Relaxed structures from a DFT study of a regular B-N bond near the interface of h-BN on monolayer MoS2

They can include metastable forms and reference structures, such as a clean host or a free molecule. Learned potentials proposed many of the starting structures, and made any amorphous part.

A reaction's end (B126H2Mo26N126S52), relaxed in r2SCAN+rVV10:
332
Lattice="11.4384 0 0 0 19.8119 0 0 0 16.3476" pbc="T T T"
S 1.3 0.256 1.515
S 9.664 1.018 1.514
S 6.583 1.776 1.507
S 3.5 2.526 1.496
S 0.421 3.302 1.507
S 8.778 4.057 1.495
S 5.713 4.833 1.492
S 2.622 5.594 1.495
S 10.976 6.36 1.496
S 7.887 7.133 1.499
S 4.82 7.889 1.509
S 1.741 8.65 1.5
S 10.094 9.413 1.514
S 7.02 10.173 1.519
S 3.955 10.941 1.505
S 0.852 11.708 1.505
S 9.218 12.455 1.522
S 6.145 13.217 1.52
S 3.061 13.983 1.517
S 11.417 14.744 1.519
S 8.343 15.5 1.522
S 5.261 16.262 1.52
S 2.179 17.026 1.519
S 10.542 17.787 1.52
S 7.464 18.547 1.518
S 4.38 19.304 1.514
Mo 3.953 4.31 3.032
Mo 9.203 5.845 3.036
Mo 2.185 10.441 3.042
Mo 7.903 0.514 3.069
Mo 4.822 1.272 3.062
Mo 1.742 2.037 3.064
Mo 10.101 2.8 3.063
Mo 7.022 3.559 3.054
Mo 0.859 5.084 3.056
Mo 6.136 6.612 3.058
Mo 3.062 7.375 3.06
Mo 11.415 8.138 3.061
Mo 8.337 8.899 3.07
Mo 5.26 9.662 3.07
Mo 10.539 11.185 3.072
Mo 7.46 11.945 3.078
Mo 4.383 12.711 3.071
Mo 1.3 13.475 3.071
Mo 9.661 14.231 3.078
Mo 6.582 14.993 3.078
Mo 3.5 15.758 3.075
Mo 0.422 16.519 3.076
Mo 8.783 17.28 3.077
Mo 5.702 18.041 3.074
Mo 2.621 18.804 3.073
Mo 10.982 19.566 3.074
S 1.304 0.266 4.627
S 9.662 1.029 4.626
S 6.581 1.789 4.618
S 3.507 2.549 4.612
S 0.422 3.311 4.621
S 8.774 4.075 4.611
S 5.699 4.826 4.607
S 2.654 5.561 4.581
S 10.935 6.344 4.586
S 7.894 7.111 4.614
S 4.818 7.878 4.623
S 1.751 8.687 4.587
S 10.1 9.403 4.628
S 7.018 10.163 4.631
S 3.937 10.933 4.62
S 0.867 11.693 4.62
S 9.223 12.45 4.633
S 6.139 13.214 4.633
S 3.059 13.978 4.628
S 11.422 14.739 4.631
S 8.343 15.501 4.634
S 5.259 16.265 4.632
S 2.18 17.029 4.631
S 10.543 17.791 4.632
S 7.463 18.554 4.63
S 4.381 19.316 4.626
H 1.461 6.516 6.209
H 1.18 7.203 6.213
N 0.688 17.21 7.94
B 0.961 18.625 7.933
N 2.323 19.097 7.936
N 11.309 19.57 7.933
B 5.046 0.228 7.978
N 8.858 0.229 7.971
B 2.595 0.702 7.953
N 6.407 0.7 7.978
B 0.144 1.174 7.96
N 3.956 1.173 7.963
N 1.506 1.647 7.972
B 9.131 1.645 7.968
B 6.68 2.116 7.966
N 10.493 2.118 7.983
B 4.228 2.589 7.997
N 8.042 2.588 7.967
N 5.59 3.06 7.98
B 8.315 4.003 8.004
B 5.862 4.475 8.009
N 7.225 4.946 7.999
B 7.498 6.36 8.022
N 6.406 7.303 8.011
B 6.68 8.717 7.992
N 8.043 9.188 7.992
N 5.589 9.66 7.986
B 8.315 10.604 7.979
B 5.862 11.076 7.97
N 9.677 11.075 7.995
B 3.411 11.547 8.003
N 7.225 11.548 7.96
B 0.961 12.018 7.999
N 4.774 12.02 7.975
N 2.323 12.491 7.981
B 9.948 12.491 7.979
B 7.497 12.964 7.987
N 11.31 12.963 7.968
B 5.047 13.435 7.993
N 8.859 13.436 7.988
B 2.596 13.907 7.97
N 6.408 13.908 8.013
B 0.144 14.379 7.96
N 3.958 14.379 7.993
N 1.506 14.85 7.953
B 9.13 14.851 8.003
B 6.68 15.323 8.04
N 10.492 15.323 7.976
B 4.23 15.794 8.008
N 8.042 15.795 8.042
B 1.779 16.266 7.954
N 5.591 16.266 8.047
N 3.141 16.738 7.979
B 10.764 16.738 7.968
B 8.313 17.21 8.027
B 5.863 17.681 8.033
N 9.675 17.682 7.99
B 3.413 18.153 7.971
N 7.224 18.153 8.035
N 4.774 18.625 8
B 9.947 19.097 7.963
B 7.496 19.568 7.995
B 1.778 3.061 8.059
N 3.139 3.532 8.067
B 10.766 3.532 8.063
N 0.689 4.004 8.135
N 9.677 4.475 8.072
B 3.412 4.946 8.146
N 4.772 5.418 8.076
B 9.949 5.889 8.145
B 5.044 6.832 8.075
N 8.86 6.831 8.077
N 3.954 7.775 8.14
B 9.132 8.245 8.07
N 10.494 8.717 8.141
B 4.227 9.189 8.065
B 1.778 9.661 8.146
N 3.138 10.132 8.07
B 10.766 10.132 8.069
N 0.689 10.603 8.072
B 0.959 5.415 8.258
N 2.325 5.886 8.285
N 11.306 6.359 8.28
B 2.597 7.305 8.262
B 0.141 7.776 8.261
N 1.506 8.251 8.286
N 9.131 14.85 11.25
N 6.679 15.322 11.246
B 10.492 15.322 11.25
N 4.228 15.794 11.246
B 8.041 15.794 11.245
N 1.777 16.265 11.247
B 5.59 16.265 11.244
B 3.139 16.737 11.246
N 10.765 16.737 11.245
B 0.688 17.209 11.246
N 8.314 17.209 11.243
N 5.862 17.681 11.243
B 9.675 17.681 11.245
N 3.411 18.152 11.246
B 7.224 18.152 11.244
N 0.96 18.624 11.25
B 4.773 18.624 11.247
N 9.948 19.096 11.25
N 7.497 19.568 11.249
N 5.045 0.227 11.254
B 8.858 0.227 11.255
N 2.594 0.699 11.266
B 6.407 0.699 11.257
N 0.143 1.171 11.272
B 3.956 1.171 11.269
B 1.505 1.642 11.281
N 9.13 1.643 11.269
N 6.68 2.114 11.27
B 10.492 2.114 11.283
N 4.229 2.585 11.288
B 8.041 2.586 11.278
N 1.777 3.057 11.308
B 5.59 3.057 11.287
B 3.139 3.529 11.312
N 10.764 3.529 11.309
B 0.688 4 11.325
N 8.313 4.001 11.296
N 5.862 4.472 11.303
B 9.675 4.473 11.314
N 3.412 4.944 11.335
B 7.224 4.944 11.304
B 4.773 5.416 11.323
N 9.947 5.888 11.335
N 7.496 6.359 11.313
B 11.309 6.359 11.35
N 5.045 6.831 11.327
B 8.858 6.831 11.324
B 6.407 7.303 11.315
B 3.956 7.775 11.338
N 9.13 8.246 11.323
N 6.679 8.718 11.307
B 10.492 8.718 11.334
N 4.229 9.19 11.323
B 8.041 9.19 11.306
N 1.777 9.662 11.337
B 5.59 9.662 11.304
B 3.139 10.134 11.319
N 10.765 10.134 11.317
B 0.688 10.605 11.316
N 8.313 10.605 11.291
N 5.862 11.077 11.285
B 9.675 11.077 11.293
N 3.411 11.549 11.293
B 7.224 11.548 11.277
N 0.96 12.02 11.291
B 4.773 12.02 11.279
B 2.322 12.492 11.282
N 9.948 12.492 11.274
N 7.496 12.963 11.262
B 11.309 12.963 11.274
N 5.045 13.435 11.261
B 8.858 13.435 11.261
N 2.594 13.907 11.262
B 6.407 13.907 11.255
N 0.143 14.379 11.257
B 3.956 14.379 11.256
B 1.505 14.85 11.255
B 2.322 19.096 11.253
B 11.309 19.567 11.256
N 0.96 5.415 11.351
B 2.322 5.887 11.351
N 2.595 7.303 11.357
N 0.143 7.775 11.355
B 1.505 8.247 11.353
N 5.589 16.264 14.443
B 5.043 0.224 14.522
N 8.855 0.225 14.53
N 6.405 0.696 14.522
B 1.776 3.057 14.544
N 3.137 3.529 14.542
B 10.764 3.528 14.537
N 0.687 4 14.516
N 9.675 4.471 14.534
B 3.409 4.944 14.525
B 0.959 5.415 14.489
N 2.32 5.887 14.487
B 9.947 5.886 14.519
N 11.308 6.358 14.482
N 8.858 6.829 14.549
B 2.591 7.301 14.503
B 0.141 7.772 14.497
N 3.953 7.773 14.541
N 1.502 8.244 14.494
N 10.491 8.715 14.53
B 1.775 9.659 14.534
B 7.495 12.963 14.532
B 5.045 13.435 14.522
N 8.856 13.435 14.526
B 2.593 13.906 14.547
N 6.406 13.906 14.492
B 0.141 14.378 14.55
N 3.955 14.377 14.512
B 9.128 14.85 14.497
B 6.678 15.321 14.455
N 10.489 15.321 14.521
B 4.228 15.792 14.485
N 8.039 15.793 14.451
B 1.776 16.264 14.541
N 3.138 16.735 14.512
B 10.762 16.736 14.525
B 8.311 17.207 14.462
B 5.861 17.678 14.454
N 9.672 17.679 14.501
B 3.41 18.15 14.52
N 7.222 18.15 14.452
N 4.771 18.621 14.489
B 9.945 19.093 14.535
B 7.494 19.564 14.499
B 2.593 0.697 14.567
B 0.141 1.169 14.573
N 3.954 1.168 14.555
N 1.504 1.641 14.575
B 9.129 1.64 14.555
B 6.677 2.111 14.555
N 10.491 2.113 14.563
B 4.226 2.584 14.558
N 8.039 2.584 14.562
N 5.588 3.056 14.568
B 8.313 3.999 14.56
B 5.86 4.471 14.568
N 7.223 4.943 14.573
N 4.77 5.415 14.55
B 7.495 6.358 14.572
B 5.042 6.83 14.56
N 6.405 7.301 14.587
B 9.13 8.244 14.558
B 6.678 8.716 14.598
B 4.225 9.188 14.568
N 8.04 9.188 14.596
N 5.587 9.66 14.6
N 3.136 10.131 14.559
B 10.763 10.131 14.553
N 0.686 10.602 14.551
B 8.312 10.604 14.586
B 5.861 11.076 14.585
N 9.674 11.075 14.574
B 3.409 11.547 14.567
N 7.223 11.548 14.58
B 0.958 12.018 14.566
N 4.771 12.02 14.564
N 2.32 12.49 14.567
B 9.945 12.491 14.558
N 11.307 12.962 14.564
N 1.504 14.849 14.551
N 0.686 17.207 14.552
B 0.958 18.622 14.566
N 2.321 19.093 14.564
N 11.307 19.566 14.573

A reaction's end (B126H2Mo26N126S52), relaxed in r2SCAN+rVV10:
332
Lattice="11.4384 0 0 0 19.8119 0 0 0 16.3476" pbc="T T T"
S 2.074 0.575 1.524
S 10.436 1.333 1.52
S 7.355 2.094 1.512
S 4.271 2.852 1.504
S 1.196 3.623 1.511
S 9.558 4.381 1.501
S 6.481 5.153 1.494
S 3.391 5.916 1.496
S 0.32 6.68 1.5
S 8.674 7.449 1.501
S 5.595 8.207 1.505
S 2.511 8.964 1.502
S 10.872 9.731 1.516
S 7.798 10.495 1.518
S 4.721 11.257 1.509
S 1.626 12.022 1.514
S 9.991 12.779 1.527
S 6.919 13.54 1.527
S 3.835 14.304 1.526
S 0.75 15.066 1.529
S 9.114 15.824 1.532
S 6.038 16.584 1.53
S 2.954 17.347 1.53
S 11.312 18.105 1.53
S 8.235 18.863 1.527
S 5.155 19.624 1.523
Mo 4.72 4.64 3.039
Mo 9.992 6.168 3.046
Mo 0.315 0.072 3.082
Mo 8.675 0.833 3.077
Mo 5.595 1.595 3.069
Mo 2.516 2.359 3.07
Mo 10.875 3.119 3.068
Mo 7.795 3.881 3.058
Mo 1.634 5.408 3.062
Mo 6.917 6.929 3.055
Mo 3.832 7.692 3.056
Mo 0.754 8.453 3.066
Mo 9.114 9.218 3.069
Mo 6.035 9.984 3.066
Mo 2.955 10.747 3.053
Mo 11.313 11.504 3.076
Mo 8.234 12.267 3.081
Mo 5.156 13.029 3.077
Mo 2.073 13.792 3.079
Mo 10.433 14.553 3.087
Mo 7.356 15.315 3.087
Mo 4.276 16.078 3.085
Mo 1.194 16.84 3.087
Mo 9.554 17.599 3.087
Mo 6.476 18.361 3.084
Mo 3.396 19.124 3.082
S 2.077 0.588 4.635
S 10.434 1.347 4.633
S 7.353 2.11 4.624
S 4.278 2.876 4.618
S 1.196 3.632 4.625
S 9.553 4.397 4.615
S 6.471 5.152 4.608
S 3.407 5.898 4.598
S 0.303 6.672 4.609
S 8.676 7.432 4.615
S 5.601 8.199 4.609
S 2.515 8.975 4.604
S 10.873 9.72 4.628
S 7.793 10.483 4.629
S 4.71 11.244 4.624
S 1.638 12.005 4.628
S 9.994 12.77 4.638
S 6.914 13.533 4.639
S 3.835 14.296 4.636
S 0.755 15.059 4.641
S 9.114 15.823 4.644
S 6.037 16.586 4.642
S 2.957 17.35 4.641
S 11.314 18.111 4.642
S 8.234 18.873 4.639
S 5.156 19.638 4.635
H 2.082 7.134 6.171
H 3.994 7.778 6.521
B 2.243 7.175 7.403
N 3.759 7.697 7.526
N 2.074 5.777 7.926
B 4.84 6.703 7.903
N 1.246 8.163 7.941
B 3.992 9.146 7.904
B 8.069 17.115 7.942
N 9.431 17.585 7.93
N 6.979 18.058 7.948
B 4.802 0.132 7.972
N 8.615 0.132 7.973
B 2.35 0.603 7.979
N 6.165 0.604 7.98
N 3.713 1.075 7.978
B 11.338 1.075 8.004
N 1.261 1.544 8.004
B 8.889 1.547 8.023
B 6.438 2.019 8.016
N 10.249 2.017 8.045
B 3.984 2.491 8.004
N 7.8 2.49 8.049
B 1.532 2.96 8.033
N 5.348 2.962 8.019
N 2.896 3.431 8.021
B 5.624 4.373 8.025
B 3.146 4.852 7.966
B 0.726 5.316 8.016
N 4.532 5.322 7.962
N 11.066 6.264 8.015
N 6.168 7.205 8.016
B 11.341 7.687 8.015
B 6.441 8.626 8.006
N 7.793 9.096 8.022
B 1.516 9.552 7.988
N 5.346 9.574 8.002
N 2.896 10.039 7.982
B 10.517 10.039 8.035
N 0.44 10.513 8.047
B 8.068 10.514 8.012
B 5.62 10.997 8.037
N 9.427 10.985 8.008
N 6.979 11.459 8.02
B 9.702 12.399 8
B 7.252 12.875 8.01
N 11.065 12.87 8.023
N 8.613 13.343 7.983
N 6.161 13.815 8.034
B 11.338 14.284 8.014
B 8.886 14.758 7.967
B 6.434 15.23 8.003
N 10.249 15.227 7.969
B 3.983 15.7 8.047
N 7.795 15.7 7.959
B 1.533 16.17 8.021
N 5.344 16.171 8.015
N 2.894 16.642 8.031
B 10.521 16.642 7.956
N 0.445 17.112 7.976
B 5.618 17.586 7.978
B 3.167 18.056 7.991
B 0.717 18.528 7.968
N 4.529 18.529 7.976
N 2.078 18.999 7.973
B 9.704 19.001 7.953
B 7.253 19.473 7.964
N 11.066 19.471 7.965
B 10.523 3.432 8.075
N 0.443 3.9 8.075
B 8.076 3.903 8.072
N 9.433 4.376 8.088
N 6.983 4.847 8.064
B 9.713 5.792 8.063
B 7.266 6.257 8.062
N 8.617 6.735 8.072
B 8.887 8.151 8.052
N 10.241 8.627 8.059
B 3.165 11.46 8.053
B 0.714 11.925 8.051
N 4.528 11.929 8.062
N 2.077 12.398 8.076
B 4.8 13.347 8.065
B 2.349 13.814 8.076
N 3.711 14.286 8.083
N 1.261 14.755 8.05
B 2.08 5.787 11.247
N 4.804 6.731 11.245
N 3.987 9.088 11.247
N 4.804 0.126 11.264
B 8.617 0.127 11.263
N 2.353 0.598 11.267
B 6.166 0.598 11.264
B 3.715 1.07 11.266
N 11.341 1.07 11.266
B 1.264 1.542 11.267
N 8.889 1.541 11.264
N 6.438 2.013 11.264
B 10.251 2.014 11.265
N 3.987 2.485 11.265
B 7.8 2.485 11.264
N 1.536 2.957 11.266
B 5.348 2.956 11.263
B 2.897 3.428 11.261
N 10.523 3.428 11.266
B 0.447 3.901 11.261
N 8.072 3.9 11.265
N 5.621 4.372 11.259
B 9.434 4.372 11.265
N 3.17 4.844 11.254
B 6.983 4.843 11.263
N 0.719 5.316 11.257
B 4.531 5.314 11.253
N 9.706 5.787 11.267
N 7.255 6.259 11.264
B 11.069 6.259 11.26
B 8.618 6.73 11.27
N 2.353 7.202 11.252
B 6.166 7.202 11.261
B 3.712 7.673 11.253
N 11.341 7.674 11.263
B 1.264 8.145 11.251
N 8.889 8.146 11.275
N 6.438 8.617 11.264
B 10.252 8.617 11.272
B 7.801 9.089 11.276
N 1.537 9.561 11.261
B 5.349 9.561 11.262
B 2.896 10.033 11.259
N 10.524 10.033 11.278
B 0.447 10.504 11.271
N 8.073 10.504 11.279
N 5.622 10.976 11.268
B 9.435 10.976 11.28
N 3.17 11.447 11.265
B 6.984 11.448 11.276
N 0.719 11.92 11.274
B 4.532 11.92 11.269
B 2.08 12.392 11.271
N 9.707 12.391 11.279
N 7.256 12.863 11.274
B 11.068 12.863 11.276
N 4.805 13.334 11.269
B 8.617 13.335 11.275
N 2.353 13.806 11.27
B 6.166 13.806 11.27
B 3.715 14.278 11.268
N 11.34 14.278 11.272
N 8.889 14.75 11.27
B 1.264 14.75 11.269
N 6.439 15.221 11.266
B 10.251 15.222 11.269
N 3.988 15.693 11.265
B 7.8 15.693 11.266
N 1.536 16.165 11.266
B 5.349 16.165 11.264
B 2.898 16.637 11.265
N 10.524 16.637 11.265
B 0.447 17.108 11.265
N 8.073 17.108 11.263
N 5.622 17.58 11.263
B 9.434 17.58 11.264
N 3.17 18.052 11.264
B 6.983 18.052 11.262
N 0.719 18.523 11.264
B 4.532 18.523 11.264
B 2.081 18.995 11.265
N 9.707 18.995 11.263
N 7.256 19.467 11.262
B 11.068 19.467 11.264
N 9.436 4.369 14.436
N 3.717 14.276 14.447
N 8.62 0.125 14.546
N 6.169 0.596 14.544
B 11.342 1.069 14.53
N 1.266 1.54 14.541
B 8.892 1.54 14.499
B 6.442 2.011 14.511
N 10.254 2.012 14.487
B 3.99 2.483 14.547
N 7.803 2.483 14.471
B 1.538 2.955 14.528
N 5.352 2.954 14.519
N 2.9 3.426 14.546
B 10.525 3.427 14.466
N 0.448 3.898 14.492
B 8.075 3.898 14.452
B 5.625 4.369 14.508
B 3.172 4.841 14.547
N 6.986 4.84 14.467
B 0.72 5.313 14.509
N 4.535 5.312 14.542
N 2.082 5.784 14.548
B 9.708 5.784 14.465
B 7.258 6.255 14.491
N 11.069 6.256 14.493
N 8.619 6.727 14.481
N 6.169 7.199 14.532
B 11.342 7.67 14.531
B 8.891 8.142 14.525
B 6.441 8.614 14.546
N 10.253 8.614 14.541
N 7.802 9.086 14.549
B 1.539 9.558 14.547
N 5.351 9.559 14.549
N 2.901 10.031 14.535
N 0.45 10.502 14.543
B 5.623 10.975 14.527
B 3.173 11.446 14.495
N 6.985 11.446 14.543
B 0.723 11.917 14.517
N 4.534 11.918 14.485
N 2.084 12.389 14.476
B 7.257 12.861 14.538
N 11.072 12.86 14.533
B 4.806 13.333 14.473
B 2.356 13.804 14.463
N 6.167 13.804 14.503
B 11.344 14.275 14.526
N 1.267 14.746 14.484
B 6.439 15.219 14.524
B 3.989 15.69 14.477
B 1.539 16.161 14.505
N 5.35 16.162 14.507
N 2.9 16.633 14.492
N 0.45 17.105 14.548
B 5.623 17.577 14.542
B 3.172 18.048 14.531
N 4.534 18.52 14.545
B 4.807 0.124 14.555
B 2.355 0.596 14.557
N 3.717 1.068 14.561
B 4.807 6.727 14.551
B 2.355 7.199 14.561
N 3.717 7.671 14.572
N 1.265 8.143 14.557
B 3.99 9.087 14.554
B 10.526 10.029 14.555
B 8.074 10.502 14.559
N 9.437 10.973 14.567
B 9.709 12.389 14.558
N 8.619 13.332 14.561
B 8.892 14.747 14.567
N 10.254 15.218 14.562
N 7.801 15.69 14.567
B 10.526 16.634 14.569
B 8.074 17.106 14.579
N 9.437 17.578 14.591
N 6.985 18.049 14.571
B 0.721 18.521 14.556
N 2.083 18.992 14.553
B 9.709 18.994 14.568
B 7.258 19.465 14.556
N 11.071 19.465 14.56

A reaction's end (B126H2Mo26N126S52), relaxed in r2SCAN+rVV10:
332
Lattice="11.4384 0 0 0 19.8119 0 0 0 16.3476" pbc="T T T"
S 2.231 0.289 1.509
S 10.589 1.047 1.508
S 7.51 1.808 1.506
S 4.429 2.57 1.503
S 1.351 3.33 1.501
S 9.711 4.092 1.499
S 6.63 4.857 1.496
S 3.549 5.618 1.489
S 0.47 6.38 1.488
S 8.832 7.149 1.491
S 5.753 7.913 1.487
S 2.669 8.674 1.481
S 11.026 9.439 1.488
S 7.951 10.204 1.495
S 4.874 10.964 1.49
S 1.786 11.726 1.49
S 10.144 12.49 1.5
S 7.072 13.25 1.503
S 3.992 14.011 1.501
S 0.906 14.775 1.504
S 9.267 15.536 1.508
S 6.193 16.296 1.509
S 3.112 17.058 1.509
S 0.029 17.819 1.51
S 8.39 18.578 1.51
S 5.312 19.339 1.509
Mo 4.87 4.354 3.05
Mo 1.791 5.116 3.046
Mo 10.15 5.877 3.047
Mo 7.07 6.641 3.045
Mo 3.99 7.403 3.034
Mo 0.909 8.165 3.034
Mo 9.269 8.927 3.045
Mo 6.189 9.69 3.044
Mo 3.109 10.452 3.035
Mo 0.029 11.213 3.045
Mo 8.83 0.543 3.065
Mo 5.751 1.306 3.063
Mo 2.671 2.068 3.06
Mo 11.03 2.829 3.059
Mo 7.95 3.591 3.057
Mo 8.389 11.976 3.055
Mo 5.31 12.737 3.053
Mo 2.229 13.499 3.053
Mo 10.587 14.262 3.061
Mo 7.51 15.024 3.064
Mo 4.432 15.786 3.063
Mo 1.351 16.548 3.064
Mo 9.709 17.31 3.067
Mo 6.632 18.071 3.067
Mo 3.552 18.834 3.066
Mo 0.471 19.595 3.066
S 2.232 0.294 4.62
S 10.591 1.054 4.62
S 7.51 1.816 4.618
S 4.43 2.582 4.614
S 1.353 3.344 4.611
S 9.711 4.103 4.611
S 6.627 4.867 4.607
S 3.549 5.631 4.596
S 0.474 6.391 4.595
S 8.83 7.151 4.602
S 5.745 7.912 4.594
S 2.669 8.673 4.574
S 11.032 9.432 4.594
S 7.948 10.194 4.604
S 4.866 10.954 4.596
S 1.79 11.714 4.596
S 10.149 12.477 4.61
S 7.068 13.24 4.614
S 3.99 14.001 4.612
S 0.91 14.764 4.616
S 9.268 15.529 4.621
S 6.191 16.292 4.621
S 3.113 17.055 4.621
S 0.031 17.818 4.622
S 8.39 18.58 4.623
S 5.313 19.343 4.622
B 2.32 7.287 7.613
N 3.689 7.756 7.578
N 1.221 8.232 7.578
B 3.957 9.179 7.613
B 1.5 9.654 7.613
N 2.866 10.131 7.572
N 2.046 5.88 7.77
B 4.77 6.821 7.79
B 11.305 7.764 7.779
N 5.312 9.648 7.779
N 0.415 10.592 7.774
B 3.136 11.536 7.776
N 8.582 0.218 7.935
N 6.131 0.69 7.948
N 3.679 1.161 7.949
N 1.228 1.633 7.945
B 3.953 2.577 7.948
B 1.501 3.049 7.933
N 2.863 3.522 7.918
N 0.412 3.995 7.946
B 3.136 4.936 7.854
B 0.684 5.409 7.87
N 4.497 5.408 7.883
N 11.034 6.353 7.896
N 6.128 7.292 7.913
B 6.402 8.706 7.884
N 10.218 8.706 7.874
B 10.491 10.121 7.855
B 8.038 10.592 7.932
B 5.586 11.064 7.854
N 9.402 11.063 7.925
N 6.947 11.534 7.923
B 0.687 12.006 7.879
N 4.496 12.007 7.869
N 2.049 12.477 7.898
B 9.674 12.478 7.947
B 7.22 12.95 7.949
B 8.037 17.196 7.938
N 9.4 17.668 7.941
N 6.947 18.141 7.929
B 9.672 19.084 7.939
B 7.22 19.557 7.934
B 4.769 0.217 7.954
B 2.318 0.688 7.955
B 11.305 1.161 7.955
B 8.854 1.634 7.973
B 6.404 2.106 7.981
N 10.216 2.107 7.977
N 7.766 2.579 8.007
N 5.314 3.05 7.98
B 10.489 3.523 7.99
B 8.038 3.994 8.037
B 5.586 4.466 7.975
N 9.4 4.466 8.036
N 6.947 4.937 8.035
B 9.672 5.881 7.998
B 7.218 6.351 8.005
N 8.582 6.823 8.022
B 8.855 8.235 7.96
N 7.763 9.177 7.952
N 11.037 12.948 7.963
B 4.768 13.421 7.96
N 8.583 13.421 7.958
B 2.319 13.891 7.998
N 6.13 13.893 7.97
N 3.68 14.364 8.019
B 11.308 14.364 8.005
N 1.23 14.834 8.043
B 8.855 14.837 7.966
B 6.402 15.309 7.973
N 10.218 15.307 7.993
B 3.951 15.78 8.026
N 7.765 15.781 7.952
B 1.502 16.251 8.041
N 5.313 16.253 7.994
N 2.862 16.724 8.042
B 10.49 16.723 7.983
N 0.412 17.195 8.013
B 5.585 17.668 7.965
B 3.134 18.139 8.001
B 0.684 18.611 7.982
N 4.496 18.612 7.971
N 2.045 19.083 7.983
N 11.034 19.556 7.952
H 2.243 8.549 9.568
H 2.902 8.871 9.601
N 4.75 0.217 11.232
B 8.563 0.217 11.232
N 2.299 0.689 11.236
B 6.112 0.69 11.231
B 3.661 1.161 11.236
N 11.287 1.161 11.236
B 1.21 1.633 11.242
N 8.835 1.633 11.231
N 6.384 2.105 11.23
B 10.197 2.105 11.235
N 3.932 2.577 11.244
B 7.746 2.577 11.23
B 5.294 3.05 11.242
N 10.47 3.521 11.244
N 8.018 3.993 11.232
B 9.381 4.465 11.244
B 6.928 4.936 11.249
N 7.201 12.95 11.247
B 8.563 13.422 11.243
B 6.111 13.893 11.246
N 11.287 14.364 11.245
B 1.21 14.836 11.246
N 8.835 14.837 11.234
N 6.384 15.309 11.234
B 10.197 15.309 11.235
N 3.933 15.78 11.236
B 7.745 15.781 11.232
N 1.482 16.252 11.234
B 5.295 16.253 11.234
B 2.844 16.725 11.234
N 10.469 16.725 11.232
B 0.393 17.197 11.232
N 8.018 17.197 11.232
N 5.567 17.669 11.233
B 9.38 17.669 11.232
N 3.116 18.141 11.233
B 6.929 18.141 11.233
N 0.665 18.613 11.233
B 4.478 18.613 11.233
B 2.027 19.085 11.234
N 9.652 19.085 11.233
N 7.201 19.557 11.232
B 11.014 19.557 11.234
N 1.482 3.049 11.261
B 2.843 3.521 11.276
B 0.393 3.993 11.276
N 5.565 4.465 11.26
N 3.115 4.936 11.34
N 0.666 5.408 11.342
B 4.476 5.408 11.333
N 9.654 5.88 11.265
N 7.2 6.352 11.262
B 11.015 6.351 11.34
B 8.563 6.822 11.265
B 6.11 7.293 11.331
N 8.837 8.237 11.279
N 6.383 8.708 11.335
B 10.198 8.707 11.346
B 7.745 9.178 11.287
N 10.471 10.122 11.349
N 8.019 10.593 11.272
N 5.566 11.063 11.337
B 9.381 11.064 11.286
B 6.928 11.535 11.277
N 0.666 12.006 11.343
B 4.477 12.006 11.336
B 2.027 12.477 11.339
N 9.653 12.479 11.262
B 11.015 12.949 11.277
N 4.749 13.42 11.266
N 2.299 13.891 11.266
B 3.66 14.364 11.255
B 2.026 5.878 11.428
N 4.747 6.823 11.4
N 11.289 7.765 11.414
B 5.294 9.649 11.419
B 0.393 10.593 11.434
N 3.115 11.533 11.408
N 2.297 7.286 11.593
B 3.662 7.761 11.55
B 1.207 8.235 11.564
N 3.938 9.18 11.579
N 1.477 9.655 11.6
B 2.842 10.125 11.556
N 6.927 4.933 14.447
N 1.208 14.838 14.443
B 1.48 16.253 14.441
N 2.841 16.724 14.437
B 4.748 0.215 14.527
N 8.561 0.216 14.542
B 2.296 0.686 14.531
N 6.11 0.688 14.531
N 3.658 1.158 14.537
B 11.284 1.159 14.531
N 1.207 1.63 14.546
B 8.833 1.632 14.509
B 6.383 2.103 14.503
N 10.194 2.103 14.512
B 3.932 2.574 14.541
N 7.744 2.576 14.477
N 5.293 3.046 14.506
B 10.466 3.519 14.504
N 0.389 3.99 14.548
B 8.016 3.99 14.452
B 5.566 4.461 14.499
N 9.378 4.462 14.458
B 9.649 5.877 14.489
B 7.199 6.348 14.475
N 8.56 6.82 14.472
N 6.11 7.29 14.532
B 8.833 8.234 14.533
N 2.025 12.481 14.544
N 11.013 12.952 14.533
B 4.747 13.424 14.52
B 2.297 13.895 14.477
N 6.109 13.896 14.528
N 3.658 14.367 14.463
B 11.285 14.367 14.487
B 8.834 14.839 14.53
B 6.381 15.311 14.518
N 10.196 15.309 14.497
B 3.93 15.782 14.457
N 7.743 15.782 14.536
N 5.291 16.253 14.49
B 10.468 16.724 14.498
N 0.391 17.196 14.466
B 8.016 17.197 14.542
B 5.564 17.668 14.514
N 9.378 17.668 14.536
B 3.113 18.139 14.477
N 6.926 18.14 14.547
B 0.663 18.611 14.495
N 4.474 18.611 14.506
N 2.024 19.083 14.496
B 9.65 19.084 14.537
B 7.199 19.556 14.542
N 11.012 19.555 14.526
B 1.479 3.046 14.561
N 2.842 3.517 14.571
B 3.115 4.932 14.593
B 0.662 5.404 14.585
N 4.477 5.404 14.557
N 2.024 5.874 14.637
N 11.01 6.348 14.559
B 4.749 6.818 14.588
B 11.282 7.762 14.614
B 6.382 8.705 14.572
N 10.194 8.706 14.587
N 7.743 9.177 14.553
N 5.294 9.649 14.629
B 10.467 10.122 14.609
N 0.39 10.595 14.64
B 8.016 10.593 14.579
B 5.565 11.066 14.601
N 9.378 11.065 14.586
B 3.114 11.539 14.603
N 6.927 11.537 14.583
B 0.663 12.01 14.574
N 4.475 12.01 14.576
B 9.651 12.481 14.561
B 7.199 12.953 14.558
N 8.561 13.424 14.55
B 2.297 7.29 14.672
N 3.66 7.761 14.671
N 1.206 8.234 14.688
B 3.932 9.178 14.666
B 1.479 9.651 14.676
N 2.842 10.123 14.68
